Relaxed structures from a DFT study of an adatom of K on free-standing monolayer GaS

They can include metastable forms and reference structures, such as a clean host or a free molecule. Learned potentials proposed many of the starting structures, and made any amorphous part.

A slab (Ga72KS72, charge -2, net moment 1 μB), relaxed in r2SCAN+rVV10:
145
Lattice="21.4627 0 0 -10.7314 18.5873 0 0 0 21" pbc="T T F"
S -8.802 17.476 7.059
S 0.013 2.075 7.204
S 3.592 2.05 7.249
S 7.171 2.061 7.239
S -1.785 5.166 7.23
S 5.372 5.158 7.246
S 8.95 5.162 7.244
S 3.587 8.256 7.248
S -5.342 11.338 7.235
S -1.771 11.348 7.249
S 5.372 11.354 7.245
S 8.95 11.359 7.244
S 12.53 11.351 7.236
S -7.113 14.421 7.235
S -3.545 14.439 7.238
S 0.018 14.446 7.246
S -5.313 17.543 7.23
S -1.757 17.547 7.23
S 5.36 17.549 7.22
S 8.935 17.54 7.201
S 10.742 2.06 7.251
S 14.315 2.059 7.277
S 17.887 2.064 7.308
S 1.794 5.169 7.266
S 12.528 5.16 7.254
S 16.106 5.16 7.277
S -3.565 8.246 7.264
S 0.012 8.251 7.267
S 7.161 8.255 7.254
S 10.737 8.254 7.252
S 14.317 8.253 7.255
S 1.8 11.353 7.251
S 7.148 14.45 7.266
S 3.586 14.45 7.266
S 10.75 14.455 7.25
S 1.805 17.554 7.257
Ga -10.569 18.49 8.25
Ga 1.775 3.076 8.304
Ga 5.376 3.088 8.318
Ga 8.952 3.101 8.323
Ga 12.525 3.1 8.336
Ga -3.543 6.171 8.34
Ga -0.021 6.17 8.335
Ga 3.583 6.19 8.325
Ga 7.159 6.183 8.322
Ga 10.738 6.185 8.324
Ga 14.315 6.188 8.335
Ga -5.351 9.288 8.327
Ga -1.778 9.289 8.334
Ga 1.802 9.293 8.331
Ga 5.37 9.298 8.327
Ga 8.951 9.303 8.324
Ga 12.525 9.298 8.322
Ga -7.131 12.368 8.309
Ga -3.563 12.378 8.317
Ga 0.014 12.384 8.324
Ga 3.589 12.384 8.328
Ga 7.159 12.387 8.323
Ga 10.745 12.392 8.315
Ga -8.896 15.507 8.292
Ga -5.335 15.483 8.31
Ga -1.766 15.494 8.32
Ga 1.797 15.496 8.332
Ga 5.369 15.526 8.333
Ga 8.952 15.518 8.302
Ga -7.142 18.541 8.292
Ga -3.543 18.575 8.309
Ga 0.016 18.575 8.324
Ga 3.612 18.564 8.336
Ga -1.754 3.048 8.369
Ga 16.098 3.098 8.363
Ga 7.206 18.579 8.362
Ga 20.516 0.547 10.27
Ga 1.789 3.088 10.741
Ga 5.373 3.087 10.749
Ga -7.135 12.378 10.742
Ga -5.348 15.49 10.743
Ga 8.947 15.5 10.739
Ga -8.915 15.556 10.737
Ga -7.194 18.532 10.74
Ga -3.555 18.572 10.742
Ga 17.838 0.022 10.779
Ga 8.943 3.102 10.753
Ga 12.506 3.103 10.765
Ga 16.057 3.122 10.794
Ga 19.622 3.134 10.783
Ga -3.563 6.202 10.784
Ga -0.021 6.182 10.781
Ga 3.583 6.196 10.76
Ga 7.158 6.184 10.759
Ga 10.732 6.188 10.761
Ga 14.304 6.201 10.77
Ga -5.361 9.301 10.758
Ga -1.782 9.298 10.766
Ga 1.8 9.297 10.762
Ga 5.37 9.299 10.758
Ga 8.948 9.304 10.755
Ga 12.519 9.305 10.754
Ga -3.568 12.384 10.755
Ga 0.01 12.386 10.762
Ga 3.586 12.384 10.763
Ga 7.154 12.384 10.757
Ga 10.745 12.394 10.75
Ga -1.774 15.496 10.751
Ga 1.79 15.496 10.763
Ga 5.359 15.523 10.774
Ga 0.001 18.576 10.758
Ga 3.578 18.563 10.78
S 3.582 2.039 11.801
S 7.161 2.054 11.827
S 10.721 2.059 11.838
S 1.802 5.167 11.825
S 5.371 5.153 11.832
S 8.945 5.16 11.838
S 12.515 5.166 11.845
S -3.58 8.279 11.844
S 0.012 8.265 11.84
S 3.588 8.259 11.842
S 7.16 8.255 11.83
S 10.734 8.259 11.831
S 14.306 8.271 11.837
S -5.353 11.355 11.835
S -1.778 11.361 11.839
S 1.797 11.357 11.841
S 5.372 11.352 11.844
S 8.953 11.363 11.833
S 12.531 11.362 11.829
S -7.132 14.428 11.792
S -3.56 14.449 11.826
S 0.005 14.448 11.839
S 3.576 14.445 11.836
S 7.153 14.444 11.818
S 10.754 14.468 11.796
S -1.776 17.549 11.838
S -5.329 17.554 11.798
S 1.771 17.55 11.846
S 14.276 2.057 11.852
S 17.829 2.094 11.88
S 0.004 2.153 11.862
S -1.803 5.234 11.924
S 16.086 5.192 11.859
S -8.842 17.498 11.859
S 5.299 17.536 11.921
S 8.871 17.505 11.863
K -10.644 18.538 13.941

A slab (Ga72KS72, charge -2, net moment 1 μB), relaxed in r2SCAN+rVV10:
145
Lattice="21.4627 0 0 -10.7314 18.5873 0 0 0 21" pbc="T T F"
S 8.944 17.691 7.013
S 0.026 2.1 7.221
S 3.593 2.069 7.237
S 14.294 2.069 7.237
S 17.861 2.099 7.22
S -1.788 5.206 7.21
S 1.803 5.189 7.236
S 16.085 5.188 7.235
S 7.144 14.453 7.235
S 10.744 14.453 7.235
S 7.162 2.066 7.265
S 10.726 2.065 7.265
S 5.373 5.17 7.273
S 8.944 5.167 7.278
S 12.515 5.17 7.273
S -3.578 8.276 7.264
S 0.003 8.277 7.265
S 3.593 8.274 7.283
S 7.157 8.269 7.305
S 10.731 8.269 7.304
S 14.295 8.274 7.283
S -5.369 11.361 7.294
S -1.787 11.364 7.276
S 1.795 11.361 7.294
S 5.375 11.362 7.274
S 12.516 11.359 7.27
S -7.15 14.445 7.296
S 3.575 14.445 7.296
S -3.577 14.455 7.273
S 0.002 14.455 7.273
S -5.364 17.548 7.262
S 1.789 17.547 7.263
S -8.941 17.552 7.262
S -1.787 17.552 7.279
S 5.366 17.552 7.262
S 8.944 11.367 7.361
Ga -1.789 3.123 8.243
Ga 3.575 0.003 8.323
Ga 7.142 -0.001 8.342
Ga 10.745 0 8.342
Ga 14.312 0.003 8.324
Ga 1.807 3.12 8.29
Ga 5.37 3.092 8.336
Ga 8.944 3.102 8.343
Ga 12.516 3.092 8.336
Ga 16.081 3.12 8.29
Ga 0.013 6.202 8.318
Ga 3.577 6.21 8.341
Ga 14.311 6.21 8.341
Ga 17.874 6.202 8.318
Ga -1.787 9.299 8.341
Ga -5.371 15.482 8.349
Ga 1.797 15.482 8.349
Ga 5.401 15.47 8.345
Ga 12.487 15.471 8.345
Ga 8.944 15.655 8.292
Ga 7.211 18.585 8.257
Ga 10.676 18.585 8.257
Ga 7.16 6.202 8.36
Ga 10.727 6.201 8.36
Ga 1.799 9.287 8.356
Ga 5.374 9.335 8.369
Ga 8.944 9.296 8.398
Ga 12.515 9.334 8.369
Ga 16.089 9.287 8.356
Ga -3.576 12.393 8.355
Ga 0.002 12.393 8.355
Ga 3.615 12.372 8.368
Ga 14.274 12.371 8.368
Ga 7.197 12.464 8.44
Ga 10.698 12.461 8.435
Ga -1.788 15.477 8.35
Ga 8.944 14.453 10.376
Ga -1.789 3.13 10.659
Ga 1.835 3.126 10.721
Ga 16.053 3.126 10.721
Ga 7.254 18.494 10.699
Ga 10.633 18.494 10.699
Ga 5.371 3.084 10.767
Ga 8.944 3.096 10.782
Ga 12.516 3.084 10.767
Ga 0.015 6.195 10.752
Ga 3.572 6.195 10.773
Ga 7.157 6.187 10.793
Ga 10.732 6.187 10.792
Ga 14.315 6.196 10.773
Ga 17.872 6.194 10.752
Ga -1.788 9.291 10.781
Ga 1.792 9.279 10.788
Ga 5.357 9.302 10.814
Ga 8.944 9.267 10.828
Ga 12.531 9.305 10.814
Ga 16.095 9.278 10.787
Ga -3.573 12.39 10.788
Ga -0.003 12.39 10.787
Ga 3.6 12.366 10.812
Ga 14.285 12.365 10.812
Ga -5.372 15.478 10.784
Ga -1.788 15.476 10.783
Ga 1.798 15.478 10.785
Ga 5.415 15.45 10.786
Ga 12.472 15.451 10.787
Ga -7.165 18.584 10.753
Ga -3.591 18.583 10.775
Ga 0.016 18.584 10.775
Ga 3.59 18.584 10.753
Ga 7.142 12.376 10.855
Ga 10.739 12.381 10.851
S 0.012 2.08 11.707
S 17.875 2.08 11.708
S 3.572 2.065 11.839
S 14.316 2.065 11.839
S -1.788 5.153 11.823
S 1.785 5.156 11.844
S 16.102 5.156 11.844
S -8.973 17.572 11.795
S -5.379 17.556 11.848
S -1.787 17.554 11.846
S 1.805 17.556 11.848
S 5.399 17.571 11.795
S 7.155 2.061 11.854
S 10.733 2.06 11.854
S 5.359 5.148 11.855
S 8.944 5.149 11.868
S 12.529 5.148 11.855
S -3.568 8.246 11.853
S -0.007 8.246 11.853
S 3.566 8.236 11.871
S 7.138 8.233 11.885
S 10.75 8.233 11.884
S 14.321 8.237 11.87
S -5.35 11.348 11.865
S 1.774 11.348 11.867
S 8.943 11.303 11.916
S -1.788 11.351 11.863
S 7.107 14.439 11.943
S 10.782 14.442 11.945
S -7.146 14.454 11.852
S -3.575 14.456 11.865
S 0.001 14.457 11.865
S 3.572 14.454 11.853
S 8.944 17.567 11.873
S 5.308 11.301 11.959
S 12.576 11.303 11.959
K 19.676 1.112 13.987

A slab (Ga72KS72, charge +1), relaxed in HSE06:
145
Lattice="21.5908 0 0 -10.7954 18.6982 0 0 0 21" pbc="T T F"
S 14.39 2.082 6.945
S 17.995 2.096 6.923
S 3.596 14.538 6.948
S 7.199 14.537 6.946
S 1.794 17.659 6.948
S 5.386 17.653 6.922
S 9.013 17.652 6.923
S 0.006 2.081 6.952
S 3.601 2.08 6.961
S 7.197 2.079 6.959
S 10.794 2.08 6.956
S -1.795 5.199 6.955
S 1.803 5.195 6.961
S 5.4 5.195 6.96
S 8.997 5.196 6.958
S 12.594 5.197 6.957
S 16.193 5.2 6.954
S -3.597 8.312 6.958
S 0.002 8.31 6.96
S 3.6 8.309 6.959
S 7.199 8.31 6.958
S 10.797 8.311 6.958
S 14.395 8.312 6.959
S -5.397 11.427 6.959
S -1.799 11.426 6.958
S 1.8 11.425 6.957
S 5.399 11.423 6.957
S 8.999 11.424 6.957
S 12.596 11.426 6.959
S -7.195 14.543 6.958
S -3.599 14.544 6.958
S -0.002 14.542 6.954
S 10.8 14.54 6.954
S -8.99 17.661 6.955
S -5.396 17.661 6.96
S -1.8 17.661 6.957
Ga 17.995 0.001 7.916
Ga 0.007 0.001 7.997
Ga 3.606 0.004 8.023
Ga 7.198 0.003 8.023
Ga 10.79 0.003 8.017
Ga 14.387 0.002 7.991
Ga -1.795 3.122 7.997
Ga 1.807 3.121 8.021
Ga 5.402 3.12 8.025
Ga 8.993 3.12 8.022
Ga 12.587 3.122 8.015
Ga 16.19 3.121 7.994
Ga -3.597 6.238 8.017
Ga 0.007 6.237 8.023
Ga 3.604 6.234 8.025
Ga 7.199 6.233 8.024
Ga 10.792 6.235 8.023
Ga 14.39 6.238 8.02
Ga 1.803 9.348 8.024
Ga 5.4 9.344 8.023
Ga 8.997 9.345 8.023
Ga 12.595 9.349 8.023
Ga -5.397 9.351 8.023
Ga -1.797 9.351 8.023
Ga -7.195 12.465 8.023
Ga -3.597 12.466 8.023
Ga 0 12.464 8.02
Ga 3.598 12.459 8.017
Ga 7.199 12.456 8.016
Ga 10.798 12.459 8.02
Ga -8.991 15.58 8.017
Ga -5.395 15.583 8.023
Ga -1.801 15.582 8.02
Ga 1.795 15.579 8.011
Ga 5.397 15.575 7.992
Ga 8.999 15.577 7.994
Ga 17.995 0.001 10.362
Ga 0.03 0.015 10.459
Ga 3.609 0.005 10.485
Ga 7.198 0.003 10.486
Ga 10.787 0.004 10.479
Ga 14.364 0.015 10.454
Ga -1.771 3.135 10.459
Ga 1.818 3.127 10.485
Ga 5.404 3.121 10.488
Ga 8.992 3.121 10.485
Ga 12.576 3.128 10.479
Ga 16.167 3.134 10.456
Ga -3.597 6.239 10.478
Ga 0.009 6.239 10.485
Ga 3.606 6.236 10.488
Ga 7.199 6.233 10.487
Ga 10.791 6.236 10.485
Ga 14.387 6.239 10.483
Ga 1.802 9.349 10.486
Ga 5.4 9.343 10.485
Ga 8.997 9.343 10.485
Ga 12.595 9.349 10.486
Ga -5.397 9.351 10.485
Ga -1.797 9.351 10.485
Ga 7.198 12.443 10.479
Ga -7.194 12.465 10.485
Ga -3.597 12.466 10.484
Ga 0 12.465 10.482
Ga 3.598 12.456 10.48
Ga 10.798 12.456 10.483
Ga 5.396 15.548 10.454
Ga -8.99 15.58 10.478
Ga -5.395 15.582 10.485
Ga -1.8 15.582 10.482
Ga 1.794 15.579 10.472
Ga 8.998 15.551 10.456
S 0 2.077 11.547
S 14.394 2.078 11.541
S 17.992 2.055 11.5
S -1.798 5.188 11.548
S 16.195 5.187 11.545
S 0.004 14.545 11.548
S 3.603 14.547 11.542
S 7.197 14.543 11.541
S 10.79 14.548 11.545
S -9.001 17.663 11.547
S 1.805 17.661 11.541
S 5.417 17.67 11.494
S 8.977 17.67 11.501
S 3.601 2.079 11.556
S 7.199 2.078 11.555
S 10.795 2.078 11.552
S 1.802 5.195 11.556
S 5.401 5.195 11.557
S 8.998 5.195 11.555
S 12.595 5.195 11.553
S -3.597 8.307 11.552
S 0.001 8.31 11.555
S 3.6 8.311 11.556
S 7.199 8.311 11.555
S 10.797 8.311 11.554
S 14.396 8.31 11.553
S -5.396 11.427 11.553
S -1.797 11.427 11.552
S 1.801 11.428 11.552
S 5.398 11.426 11.552
S 8.997 11.426 11.554
S 12.596 11.428 11.554
S -7.199 14.546 11.552
S -3.597 14.544 11.552
S -5.397 17.66 11.554
S -1.797 17.66 11.552
K 17.988 -0.001 14.078

A slab (Ga72KS72, net moment 1 μB), relaxed in HSE06:
145
Lattice="21.5908 0 0 -10.7954 18.6982 0 0 0 21" pbc="T T F"
S -8.931 17.622 6.945
S 0.004 2.105 7.027
S 8.975 17.643 7.027
S 3.6 2.089 7.071
S 7.201 2.081 7.085
S 10.799 2.079 7.099
S 14.396 2.078 7.114
S 17.988 2.08 7.108
S -1.802 5.19 7.1
S 1.796 5.206 7.098
S 5.398 5.2 7.087
S 8.997 5.196 7.095
S 12.597 5.193 7.104
S 16.194 5.192 7.114
S -3.6 8.305 7.104
S -0.005 8.312 7.1
S 3.594 8.316 7.09
S 7.193 8.313 7.092
S 10.795 8.309 7.095
S 14.395 8.307 7.099
S -5.396 11.42 7.092
S -1.8 11.426 7.096
S 1.795 11.429 7.098
S 5.39 11.428 7.09
S 8.991 11.424 7.087
S 12.594 11.422 7.085
S -7.186 14.527 7.062
S -3.592 14.54 7.082
S 0 14.545 7.096
S 3.595 14.547 7.1
S 7.185 14.54 7.098
S 10.787 14.536 7.071
S -5.379 17.659 7.062
S -1.792 17.662 7.092
S 1.803 17.663 7.104
S 5.4 17.664 7.1
Ga -10.763 18.68 8.007
Ga 7.198 0 8.146
Ga 1.788 3.112 8.129
Ga 5.398 3.119 8.142
Ga -7.196 12.465 8.146
Ga 10.794 12.464 8.142
Ga -8.989 15.596 8.092
Ga -5.397 15.582 8.129
Ga 8.994 15.594 8.129
Ga -7.206 18.685 8.092
Ga 10.799 0 8.163
Ga 18.041 0.01 8.171
Ga 8.997 3.117 8.157
Ga 12.596 3.116 8.17
Ga 16.196 3.115 8.18
Ga 19.808 3.069 8.171
Ga -3.587 6.225 8.171
Ga -0.016 6.23 8.162
Ga 3.598 6.24 8.153
Ga 7.196 6.235 8.155
Ga 10.796 6.233 8.161
Ga 14.395 6.232 8.17
Ga -5.396 9.346 8.163
Ga -1.803 9.349 8.164
Ga 8.994 9.349 8.155
Ga 12.595 9.349 8.157
Ga 1.793 9.351 8.16
Ga 5.392 9.353 8.155
Ga -3.6 12.466 8.155
Ga -0.004 12.468 8.161
Ga 3.594 12.47 8.161
Ga 7.191 12.463 8.153
Ga -1.8 15.583 8.155
Ga 1.798 15.585 8.164
Ga 5.392 15.598 8.162
Ga 3.611 18.693 8.171
Ga 21.274 0.183 10.392
Ga 3.556 0.004 10.555
Ga 7.181 0.003 10.606
Ga 10.787 0.001 10.624
Ga 18.011 0.03 10.613
Ga 1.814 3.138 10.596
Ga 5.405 3.123 10.603
Ga 8.994 3.117 10.619
Ga 12.589 3.117 10.631
Ga 16.18 3.124 10.643
Ga 19.775 3.085 10.613
Ga -3.594 6.236 10.634
Ga -0.019 6.235 10.624
Ga 3.6 6.248 10.613
Ga 7.196 6.236 10.616
Ga 10.794 6.234 10.623
Ga 14.391 6.238 10.631
Ga 8.993 9.349 10.616
Ga -5.403 9.357 10.624
Ga -1.806 9.355 10.626
Ga 1.792 9.353 10.622
Ga 5.391 9.353 10.617
Ga 12.593 9.351 10.619
Ga -3.607 12.473 10.616
Ga -0.009 12.471 10.622
Ga 3.592 12.47 10.622
Ga 7.185 12.457 10.613
Ga 10.793 12.456 10.603
Ga 14.383 12.478 10.606
Ga -5.412 15.59 10.591
Ga -1.81 15.586 10.616
Ga 1.791 15.585 10.626
Ga 5.386 15.597 10.624
Ga 8.985 15.558 10.596
Ga 12.571 15.617 10.555
Ga 3.598 18.693 10.634
S -9.096 17.718 11.542
S -7.226 14.571 11.648
S -5.437 17.671 11.648
S 0.028 2.124 11.714
S 3.598 2.071 11.651
S 7.19 2.079 11.68
S 10.786 2.079 11.693
S 14.383 2.077 11.702
S 17.982 2.084 11.716
S -1.804 5.203 11.705
S 1.804 5.206 11.676
S 5.395 5.195 11.68
S 8.991 5.195 11.686
S 12.589 5.197 11.695
S 16.189 5.205 11.702
S -3.606 8.322 11.695
S -0.004 8.316 11.691
S 3.596 8.317 11.688
S 7.193 8.313 11.683
S 10.792 8.314 11.686
S 14.389 8.318 11.693
S -5.411 11.442 11.682
S -1.81 11.436 11.689
S 1.792 11.431 11.687
S 5.391 11.426 11.688
S 8.994 11.429 11.68
S 12.59 11.433 11.68
S -0.013 14.548 11.689
S 3.591 14.544 11.691
S 7.189 14.533 11.676
S 10.801 14.547 11.651
S -3.619 14.555 11.675
S 8.971 17.612 11.714
S -1.819 17.664 11.682
S 1.786 17.66 11.695
S 5.387 17.66 11.705
K -10.692 18.639 14.055

A slab (Ga72KS72, net moment 1 μB), relaxed in HSE06:
145
Lattice="21.5908 0 0 -10.7954 18.6982 0 0 0 21" pbc="T T F"
S 9.029 17.641 6.98
S 0.003 2.092 7.085
S 3.609 2.08 7.097
S 7.208 2.076 7.113
S 10.807 2.074 7.128
S 14.4 2.074 7.132
S 18.001 2.089 7.078
S -1.799 5.199 7.118
S 1.804 5.197 7.104
S 5.405 5.192 7.11
S 9.005 5.189 7.117
S 12.604 5.186 7.128
S 16.197 5.182 7.12
S -3.597 8.306 7.117
S 0.001 8.311 7.108
S 3.601 8.309 7.109
S 7.202 8.305 7.11
S 10.802 8.302 7.113
S 14.4 8.3 7.118
S -5.391 11.419 7.108
S -1.795 11.424 7.113
S 1.799 11.425 7.108
S 5.397 11.421 7.104
S 8.999 11.417 7.097
S 12.603 11.415 7.103
S -7.177 14.531 7.078
S -3.588 14.541 7.108
S 0.005 14.544 7.117
S 3.594 14.54 7.118
S 7.186 14.534 7.085
S 10.802 14.526 7.067
S 5.393 17.646 7.078
S -8.978 17.662 7.067
S -5.383 17.659 7.103
S -1.787 17.659 7.118
S 1.812 17.662 7.12
Ga 3.605 -0.001 8.145
Ga 10.799 12.46 8.145
Ga -8.987 15.576 8.096
Ga 8.995 15.604 8.088
Ga 7.205 18.694 8.118
Ga 10.775 18.688 8.087
Ga 14.449 0.01 8.214
Ga 1.802 3.115 8.155
Ga 5.408 3.114 8.17
Ga 9.01 3.111 8.183
Ga 12.609 3.108 8.199
Ga 16.212 3.063 8.214
Ga 19.782 3.111 8.166
Ga 0 6.234 8.172
Ga 3.602 6.232 8.171
Ga 7.206 6.228 8.176
Ga 10.807 6.224 8.183
Ga 14.414 6.216 8.188
Ga 17.98 6.222 8.184
Ga -5.394 9.341 8.179
Ga -1.799 9.345 8.177
Ga 1.798 9.35 8.173
Ga 5.4 9.347 8.171
Ga 9.003 9.342 8.17
Ga 12.604 9.337 8.175
Ga -7.189 12.459 8.158
Ga -3.593 12.462 8.173
Ga 0.004 12.468 8.177
Ga 3.597 12.465 8.172
Ga 7.199 12.464 8.155
Ga -5.389 15.578 8.158
Ga -1.79 15.583 8.178
Ga 1.802 15.598 8.184
Ga 5.398 15.593 8.166
Ga -3.583 18.696 8.175
Ga 0.024 18.69 8.188
Ga 21.521 0.009 10.543
Ga 17.678 0.182 10.511
Ga 8.953 15.638 10.543
Ga 3.624 0.02 10.606
Ga 7.21 0.001 10.636
Ga 1.803 3.116 10.615
Ga 5.41 3.118 10.632
Ga 9.007 3.112 10.644
Ga 19.778 3.121 10.632
Ga -0.001 6.238 10.631
Ga 3.601 6.232 10.632
Ga 7.204 6.229 10.637
Ga 10.805 6.226 10.644
Ga 17.977 6.227 10.647
Ga -5.396 9.345 10.641
Ga -1.8 9.347 10.638
Ga 5.4 9.348 10.632
Ga 9.001 9.338 10.633
Ga 12.601 9.338 10.636
Ga 1.797 9.35 10.634
Ga 10.791 12.433 10.606
Ga -7.194 12.459 10.62
Ga -3.597 12.465 10.634
Ga 0.001 12.468 10.638
Ga 3.593 12.463 10.631
Ga 7.199 12.462 10.615
Ga -8.978 15.572 10.55
Ga -5.391 15.583 10.62
Ga -1.794 15.583 10.641
Ga 1.797 15.598 10.647
Ga 5.387 15.592 10.632
Ga 14.438 0.016 10.655
Ga 12.603 3.111 10.661
Ga 16.201 3.07 10.655
Ga 14.41 6.224 10.651
Ga 0.016 18.689 10.651
S 10.783 14.565 11.617
S -9.021 17.659 11.617
S 8.945 17.689 11.621
S 0.006 2.056 11.663
S 3.599 2.076 11.694
S 7.198 2.075 11.707
S 10.793 2.073 11.717
S 14.389 2.081 11.743
S -1.79 5.2 11.699
S 1.801 5.186 11.694
S 5.4 5.192 11.702
S 8.998 5.193 11.709
S 12.597 5.198 11.717
S 16.193 5.204 11.73
S -3.597 8.315 11.709
S 0.004 8.311 11.704
S 3.601 8.309 11.699
S 7.2 8.31 11.702
S 10.798 8.311 11.707
S 14.394 8.316 11.711
S -5.402 11.433 11.7
S -1.8 11.427 11.703
S 1.8 11.423 11.704
S 5.405 11.429 11.694
S 8.998 11.427 11.694
S 12.592 11.433 11.692
S -3.606 14.544 11.7
S -0.003 14.539 11.709
S 3.597 14.532 11.699
S 7.219 14.548 11.663
S -7.212 14.552 11.677
S -5.405 17.659 11.692
S -1.804 17.656 11.711
S 1.79 17.655 11.73
S 18.023 2.118 11.769
S 5.378 17.613 11.769
K 10.677 16.689 14.02

A slab (Ga72KS72, charge -1), relaxed in HSE06:
145
Lattice="21.5908 0 0 -10.7954 18.6982 0 0 0 21" pbc="T T F"
S 5.256 17.578 7.031
S 3.593 2.072 7.24
S 7.191 2.075 7.214
S 10.787 2.075 7.203
S 14.387 2.063 7.215
S 17.985 2.099 7.165
S -1.8 5.198 7.195
S 1.792 5.191 7.24
S 5.392 5.191 7.22
S 8.993 5.193 7.212
S 12.594 5.19 7.212
S 16.192 5.202 7.228
S -3.605 8.304 7.229
S -0.008 8.3 7.225
S 3.594 8.306 7.214
S 7.195 8.308 7.212
S 10.793 8.309 7.215
S 14.389 8.31 7.212
S -5.406 11.422 7.216
S -1.813 11.417 7.214
S 1.779 11.409 7.2
S 5.392 11.42 7.203
S 8.992 11.428 7.212
S 12.592 11.423 7.212
S -7.206 14.54 7.229
S -3.613 14.536 7.214
S -0.024 14.529 7.204
S 3.565 14.51 7.201
S 7.181 14.545 7.215
S 10.802 14.538 7.228
S 1.754 17.647 7.201
S 9.011 17.643 7.165
S -8.993 17.656 7.195
S -5.411 17.658 7.225
S -1.825 17.651 7.2
S 0 2.078 7.272
Ga 7.037 18.606 8.192
Ga 21.526 0.001 8.331
Ga 1.795 3.114 8.315
Ga 5.393 3.11 8.286
Ga 8.995 3.111 8.273
Ga 12.598 3.103 8.271
Ga 16.214 3.096 8.26
Ga 19.761 3.06 8.331
Ga -3.572 6.21 8.288
Ga -0.034 6.212 8.292
Ga 3.591 6.231 8.286
Ga 7.193 6.23 8.277
Ga 10.798 6.227 8.275
Ga 14.396 6.23 8.28
Ga -1.805 9.341 8.284
Ga 1.788 9.341 8.278
Ga 12.595 9.349 8.278
Ga 16.189 9.344 8.283
Ga 5.393 9.35 8.273
Ga 8.993 9.353 8.275
Ga 3.579 12.446 8.267
Ga -3.608 12.46 8.279
Ga -0.011 12.456 8.273
Ga 7.187 12.475 8.271
Ga 10.795 12.468 8.28
Ga 14.387 12.464 8.283
Ga -9.003 15.616 8.288
Ga -5.408 15.58 8.284
Ga -1.813 15.577 8.273
Ga 1.779 15.57 8.268
Ga 5.357 15.597 8.257
Ga 8.989 15.61 8.26
Ga -7.232 18.679 8.292
Ga -3.611 18.693 8.277
Ga -0.026 18.691 8.267
Ga 3.591 18.656 8.257
Ga 18.948 0.552 10.23
Ga 5.409 3.114 10.746
Ga 9.002 3.112 10.734
Ga 12.599 3.102 10.731
Ga 16.203 3.108 10.724
Ga 3.603 6.244 10.746
Ga 7.199 6.234 10.738
Ga 10.8 6.228 10.736
Ga 14.396 6.236 10.738
Ga -1.802 9.349 10.746
Ga 12.596 9.35 10.739
Ga 16.189 9.348 10.743
Ga 1.796 9.354 10.736
Ga 5.397 9.356 10.734
Ga 8.994 9.355 10.736
Ga -3.604 12.462 10.741
Ga -0.006 12.461 10.735
Ga 3.582 12.456 10.723
Ga 7.187 12.477 10.731
Ga 10.8 12.465 10.738
Ga 14.391 12.462 10.743
Ga -5.399 15.579 10.746
Ga -1.806 15.578 10.735
Ga 1.792 15.577 10.73
Ga 8.994 15.595 10.724
Ga 5.374 15.651 10.73
Ga 3.646 18.643 10.73
Ga -3.596 18.693 10.736
Ga -0.016 18.689 10.723
Ga 0.059 0.026 10.767
Ga 1.834 3.136 10.774
Ga -1.747 3.154 10.767
Ga -3.572 6.223 10.758
Ga -0.014 6.244 10.76
Ga -8.991 15.609 10.758
Ga -7.194 18.681 10.76
S 3.632 2.074 11.823
S 7.21 2.075 11.806
S 10.794 2.071 11.797
S 14.395 2.056 11.773
S 17.995 2.167 11.831
S 1.813 5.224 11.823
S 5.406 5.198 11.809
S 8.998 5.193 11.802
S 12.595 5.186 11.8
S 16.185 5.203 11.796
S -3.606 8.319 11.809
S 0.006 8.332 11.813
S 3.603 8.323 11.807
S 7.197 8.313 11.802
S 10.793 8.309 11.801
S 14.388 8.312 11.811
S -5.401 11.425 11.81
S -1.805 11.429 11.808
S 1.79 11.422 11.805
S 5.392 11.429 11.797
S 8.99 11.43 11.8
S 12.594 11.42 11.811
S -7.193 14.532 11.809
S -3.6 14.537 11.808
S -0.012 14.536 11.798
S 3.58 14.512 11.772
S 10.799 14.531 11.796
S 7.179 14.555 11.773
S 9.075 17.617 11.831
S -5.376 17.654 11.813
S -1.808 17.653 11.805
S 1.764 17.659 11.772
S 0.057 2.11 11.853
S -1.78 5.27 11.893
S -8.921 17.638 11.893
S 5.287 17.595 11.858
K 7.115 18.651 13.969
